Relaxed crystal structures

Sc6S5 (C2/m), relaxed in PBEsol:
{"group": "C2/m", "cell": {"a": 6.242, "b": 10.792, "c": 6.253, "beta": 109.44}, "sites": [["Sc", "4i", 0.2423, 0, 0.757], ["Sc", "8j", 0.2451, 0.1709, 0.2475], ["S", "2a", 0, 0, 0], ["S", "4g", 0, 0.334, 0], ["S", "4h", 0, 0.1665, 0.5]]}

Sc3P (Cmcm), no spin, relaxed in r2SCAN:
{"group": "Cmcm", "cell": {"a": 3.683, "b": 10.833, "c": 8.247}, "sites": [["Sc", "4c", 0, 0.0705, 0.25], ["Sc", "8f", 0, 0.357, 0.0541], ["P", "4c", 0, 0.7565, 0.25]]}

Sc3S2 (R-3m), no spin, relaxed in r2SCAN:
{"group": "R-3m", "cell": {"a": 3.593, "c": 26.284}, "sites": [["Sc", "3a", 0, 0, 0], ["Sc", "6c", 0, 0, 0.2155], ["S", "6c", 0, 0, 0.3919]]}

Sc5Te2 (Cmcm), no spin, relaxed in r2SCAN:
{"group": "Cmcm", "cell": {"a": 4.207, "b": 36.677, "c": 4.178}, "sites": [["Sc", "4c", 0, 0.033, 0.25], ["Sc", "4c", 0, 0.2499, 0.25], ["Sc", "4c", 0, 0.4652, 0.25], ["Sc", "4c", 0, 0.6121, 0.25], ["Sc", "4c", 0, 0.8251, 0.25], ["Te", "4c", 0, 0.6909, 0.25], ["Te", "4c", 0, 0.9053, 0.25]]}
